Relaxed structures: amorphous Ta73Bi27 oxide

A learned potential made each cell by melting and quenching, and DFT then relaxed it at 0 K.

A cell of the glass, with its volume free (Bi8O67Ta22), relaxed in r2SCAN+rVV10:
97
Lattice="11.0117 0 0 0 11.0117 0 0 0 11.0117" pbc="T T T"
O 9.948 7.249 0.249
O 7.83 5.77 0.318
Ta 0.37 8.632 0.379
Ta 3.292 6.662 0.5
O 3.786 0.458 0.629
O 6.241 3.686 0.595
O 5.116 5.796 0.57
O 1.903 9.695 0.618
Ta 2.933 2.156 0.725
O 6.594 0.529 0.8
O 3.962 8.337 1.016
O 1.484 7.154 1.06
O 7.872 8.715 1.105
O 10.447 1.5 1.205
Bi 8.091 1.992 1.404
O 10.406 9.256 1.842
O 1.678 2.856 2.017
O 3.275 5.438 2.016
O 4.31 2.875 2.142
Ta 5.166 4.511 2.111
Bi 5.821 9.871 2.165
O 9.912 4.058 2.551
Bi 0.945 5.144 2.567
O 6.958 4.158 2.903
Ta 9.004 8.365 2.88
O 7.738 6.869 3.014
O 8.875 0.971 3.225
Bi 0.074 1.668 3.286
Ta 8.532 5.155 3.293
O 10.176 6.622 3.385
O 3.918 9.549 3.406
O 7.61 9.547 3.517
O 1.394 10.975 3.542
O 6.174 0.518 3.556
O 4.928 5.205 4.062
O 1.681 8.062 4.282
O 9.851 8.996 4.445
Ta 2.47 9.782 4.467
Ta 7.867 0.169 4.713
Bi 4.758 1.755 4.72
O 1.159 4.95 4.737
O 8.551 4.797 5.069
Bi 10.975 7.43 5.367
O 3.697 0.018 5.512
O 2.252 2.339 5.559
O 9.433 0.865 5.745
O 6.763 1.409 5.715
Ta 4.954 5.351 5.938
O 7.79 9.901 6.111
Ta 1.466 3.891 6.283
O 8.401 7.194 6.345
O 6.21 3.966 6.372
O 10.863 3 6.533
O 1.607 9.621 6.534
O 3.496 4.428 6.666
O 4.082 6.99 6.683
O 4.656 2.077 6.963
Ta 8.111 5.194 6.979
O 6.351 6.242 7.053
O 8.316 3.136 7.197
O 9.993 5.438 7.195
Bi 2.87 0.976 7.348
Ta 9.676 1.772 7.405
O 10.066 9.175 7.378
Ta 8.175 8.659 7.465
Ta 6.494 2.172 7.626
O 6.133 8.794 7.725
O 1.527 5.335 7.787
O 0.112 0.526 8.18
O 8.02 0.885 8.183
O 2.083 2.945 8.164
Ta 0.697 9.621 8.204
Ta 5.07 7.406 8.278
O 5.684 0.756 8.802
Ta 3.013 4.47 8.825
O 7.934 5.017 8.868
O 4.762 5.332 8.921
O 9.021 7.346 8.89
O 6.278 3.259 9.119
Bi 10.734 5.902 9.139
O 2.548 10.126 9.081
O 10.158 2.533 9.269
O 0.733 7.963 9.29
O 7.925 9.378 9.448
O 3.73 7.806 9.642
O 6.423 7.004 9.703
Ta 6.979 10.983 9.931
Ta 6.446 4.925 10.145
O 10.804 10.117 10.138
O 2.294 5.548 10.215
Ta 10.681 1.086 10.35
O 3.522 3.285 10.375
O 5.487 9.791 10.434
O 8.672 0.816 10.615
O 1.515 1.496 10.638
Ta 8.126 7.545 10.64
Ta 3.569 9.745 10.65
